Relaxed crystal structures

TaIr2Ga2 (I4/mmm), relaxed in r2SCAN:
{"group": "I4/mmm", "cell": {"a": 2.94, "c": 17.456}, "sites": [["Ta", "2a", 0, 0, 0], ["Ir", "4e", 0, 0, 0.3908], ["Ga", "4e", 0, 0, 0.1962]]}

OsIr3Al5 (I4mm), relaxed in r2SCAN:
{"group": "I4mm", "cell": {"a": 3.059, "c": 26.123}, "sites": [["Al", "2a", 0, 0, 0], ["Al", "2a", 0, 0, 0.1047], ["Al", "2a", 0, 0, 0.218], ["Al", "2a", 0, 0, 0.3308], ["Al", "2a", 0, 0, 0.4402], ["Os", "2a", 0, 0, 0.5474], ["Ir", "2a", 0, 0, 0.6626], ["Ir", "2a", 0, 0, 0.7755], ["Ir", "2a", 0, 0, 0.8896]]}

NaYIr4Si4 (P4/mmm), relaxed in r2SCAN:
{"group": "P4/mmm", "cell": {"a": 4.073, "c": 9.885}, "sites": [["Y", "1a", 0, 0, 0], ["Na", "1d", 0.5, 0.5, 0.5], ["Ir", "4i", 0, 0.5, 0.2468], ["Si", "2h", 0.5, 0.5, 0.1248], ["Si", "2g", 0, 0, 0.3757]]}

LiScIr4Si4 (P4/mmm), relaxed in PBEsol:
{"group": "P4/mmm", "cell": {"a": 4.01, "c": 9.673}, "sites": [["Sc", "1a", 0, 0, 0], ["Li", "1d", 0.5, 0.5, 0.5], ["Ir", "4i", 0, 0.5, 0.2462], ["Si", "2h", 0.5, 0.5, 0.1206], ["Si", "2g", 0, 0, 0.3787]]}

NaZrIr5Si2 (P4/mmm), relaxed in r2SCAN:
{"group": "P4/mmm", "cell": {"a": 4.009, "c": 8.979}, "sites": [["Zr", "1a", 0, 0, 0], ["Ir", "1c", 0.5, 0.5, 0], ["Na", "1d", 0.5, 0.5, 0.5], ["Ir", "4i", 0, 0.5, 0.2168], ["Si", "2g", 0, 0, 0.358]]}

RuIr2Al2Si (P4mm), relaxed in PBEsol:
{"group": "P4mm", "cell": {"a": 2.961, "c": 8.93}, "sites": [["Si", "1a", 0, 0, 0], ["Ru", "1b", 0.5, 0.5, 0.1466], ["Al", "1a", 0, 0, 0.3193], ["Ir", "1b", 0.5, 0.5, 0.4893], ["Al", "1a", 0, 0, 0.6554], ["Ir", "1b", 0.5, 0.5, 0.829]]}

Ir2BeSi (P4/mmm), relaxed in PBEsol:
{"group": "P4/mmm", "cell": {"a": 2.88, "c": 5.687}, "sites": [["Be", "1a", 0, 0, 0], ["Si", "1b", 0, 0, 0.5], ["Ir", "2h", 0.5, 0.5, 0.2463]]}

SrIr4Al2Si2 (P4/mmm), relaxed in r2SCAN:
{"group": "P4/mmm", "cell": {"a": 4.144, "c": 8.248}, "sites": [["Al", "1a", 0, 0, 0], ["Al", "1c", 0.5, 0.5, 0], ["Sr", "1d", 0.5, 0.5, 0.5], ["Ir", "4i", 0, 0.5, 0.1898], ["Si", "2g", 0, 0, 0.3419]]}

NaHfIr4AlSi2 (P4/mmm), relaxed in r2SCAN:
{"group": "P4/mmm", "cell": {"a": 4.139, "c": 8.41}, "sites": [["Al", "1a", 0, 0, 0], ["Hf", "1c", 0.5, 0.5, 0], ["Na", "1d", 0.5, 0.5, 0.5], ["Ir", "4i", 0, 0.5, 0.2108], ["Si", "2g", 0, 0, 0.3559]]}

SrIr4Al2Si2 (P4/mmm), relaxed in PBEsol:
{"group": "P4/mmm", "cell": {"a": 4.125, "c": 8.224}, "sites": [["Al", "1a", 0, 0, 0], ["Al", "1c", 0.5, 0.5, 0], ["Sr", "1d", 0.5, 0.5, 0.5], ["Ir", "4i", 0, 0.5, 0.1908], ["Si", "2g", 0, 0, 0.3446]]}

SrIr4Al2Si2 (P4/nmm), relaxed in r2SCAN:
{"group": "P4/nmm", "origin": 1, "cell": {"a": 4.155, "c": 16.473}, "sites": [["Ir", "2a", 0, 0, 0], ["Ir", "2b", 0, 0, 0.5], ["Ir", "4f", 0, 0, 0.1876], ["Al", "2c", 0, 0.5, 0.0906], ["Al", "2c", 0, 0.5, 0.902], ["Si", "2c", 0, 0.5, 0.2636], ["Si", "2c", 0, 0.5, 0.4266], ["Sr", "2c", 0, 0.5, 0.6594]]}

SrIr4Al2Si2 (I4/mmm), relaxed in r2SCAN:
{"group": "I4/mmm", "cell": {"a": 4.146, "c": 16.533}, "sites": [["Sr", "2a", 0, 0, 0], ["Ir", "8g", 0, 0.5, 0.1547], ["Al", "4e", 0, 0, 0.2426], ["Si", "4e", 0, 0, 0.42]]}
